Relaxed surfaces of Zr4N (Cmce)

Miller indices refer to the conventional cell with roughly a = 6.5 Å, b = 11.5 Å, c = 5.3 Å. A slab's termination, or an adsorbate's site, needn't be the most stable one. Unless it was free, the lattice is the bulk crystal's, which may come from another functional.

A (001) slab (8 N and 32 Zr atoms), relaxed in RPBE:
40
Lattice="6.621 0 0 0.2245 11.3353 0 0 0 25.5839" pbc="T T F"
N 6.76 11.281 7.878
Zr 6.466 1.798 8.774
Zr 1.693 10.261 8.773
Zr 5.152 10.366 8.772
Zr 4.972 4.602 8.878
Zr 3.317 7.491 8.915
Zr 3.337 1.926 9.013
Zr 1.712 4.706 8.997
Zr 0.169 7.504 9.007
N 4.976 2.814 10.196
N 1.783 8.474 10.197
Zr 6.665 3.758 11.345
Zr 3.467 9.428 11.338
Zr 1.613 0.916 11.402
Zr 5.029 6.577 11.446
Zr 5.049 0.978 11.469
Zr 3.446 3.828 11.509
Zr 1.846 6.653 11.535
Zr 0.243 9.492 11.456
N 3.42 5.669 12.823
N 0.227 11.334 12.761
Zr 1.802 10.35 14.049
Zr 6.598 1.839 14.075
Zr 4.995 4.689 14.115
Zr 3.405 7.511 14.128
Zr 5.239 10.426 14.138
Zr 3.379 1.91 14.239
Zr 1.81 4.752 14.182
Zr 0.18 7.575 14.246
N 5.068 2.853 15.388
N 1.864 8.529 15.387
Zr 1.711 0.962 16.587
Zr 0.085 3.742 16.57
Zr 3.478 9.499 16.576
Zr 5.072 1.066 16.706
Zr 0.33 9.512 16.668
Zr 3.578 3.87 16.809
Zr 5.116 6.637 16.812
Zr 1.955 6.742 16.81
N 3.509 5.722 17.706

A (001) slab with H added as an adsorbate (1 H, 8 N and 32 Zr atoms), relaxed in RPBE with the first 21 atoms held:
41
Lattice="6.621 0 0 0.2245 11.3353 0 0 0 25.5839" pbc="T T F"
N 6.76 11.281 6.628
Zr 6.466 1.798 7.524
Zr 1.693 10.261 7.523
Zr 5.152 10.366 7.522
Zr 4.972 4.602 7.628
Zr 1.712 4.706 7.747
Zr 3.317 7.491 7.665
Zr 3.337 1.926 7.763
Zr 0.169 7.504 7.757
N 4.976 2.814 8.946
N 1.783 8.474 8.947
Zr 6.665 3.758 10.095
Zr 3.467 9.428 10.088
Zr 1.613 0.916 10.152
Zr 5.049 0.978 10.219
Zr 5.029 6.577 10.196
Zr 0.243 9.492 10.206
Zr 3.446 3.828 10.259
Zr 1.846 6.653 10.285
N 0.227 11.334 11.511
N 3.42 5.669 11.573
Zr 6.578 1.825 12.833
Zr 1.793 10.347 12.82
Zr 5.223 10.407 12.827
Zr 4.986 4.683 12.867
Zr 1.8 4.758 12.942
Zr 3.396 7.516 12.889
Zr 3.363 1.904 12.99
Zr 0.177 7.582 13.017
N 5.052 2.835 14.144
N 1.866 8.542 14.168
Zr 6.682 3.705 15.327
Zr 3.54 9.55 15.331
Zr 1.682 0.984 15.353
Zr 5.027 0.959 15.443
Zr 0.265 9.561 15.409
Zr 5.119 6.571 15.529
Zr 3.554 3.841 15.552
Zr 1.962 6.754 15.561
N 3.505 5.707 16.448
H 5.186 10.402 16.463

A (001) slab with H added as an adsorbate (1 H, 8 N and 32 Zr atoms), relaxed in RPBE with the first 21 atoms held:
41
Lattice="6.621 0 0 0.2245 11.3353 0 0 0 25.5839" pbc="T T F"
N 6.76 11.281 6.628
Zr 6.466 1.798 7.524
Zr 1.693 10.261 7.523
Zr 5.152 10.366 7.522
Zr 4.972 4.602 7.628
Zr 1.712 4.706 7.747
Zr 3.317 7.491 7.665
Zr 3.337 1.926 7.763
Zr 0.169 7.504 7.757
N 4.976 2.814 8.946
N 1.783 8.474 8.947
Zr 6.665 3.758 10.095
Zr 3.467 9.428 10.088
Zr 1.613 0.916 10.152
Zr 5.049 0.978 10.219
Zr 5.029 6.577 10.196
Zr 0.243 9.492 10.206
Zr 3.446 3.828 10.259
Zr 1.846 6.653 10.285
N 0.227 11.334 11.511
N 3.42 5.669 11.573
Zr 6.597 1.825 12.844
Zr 1.815 10.354 12.782
Zr 4.996 4.69 12.864
Zr 1.805 4.759 12.932
Zr 3.414 7.51 12.876
Zr 5.249 10.423 12.885
Zr 3.367 1.922 12.995
Zr 0.184 7.578 13.003
N 5.077 2.849 14.146
N 1.89 8.538 14.137
Zr 6.689 3.758 15.33
Zr 3.474 9.538 15.325
Zr 1.74 0.964 15.388
Zr 0.339 9.548 15.362
Zr 4.979 1.078 15.482
Zr 3.565 3.901 15.54
Zr 5.126 6.644 15.57
Zr 1.955 6.764 15.569
H 3.379 0.01 16.457
N 3.51 5.748 16.463
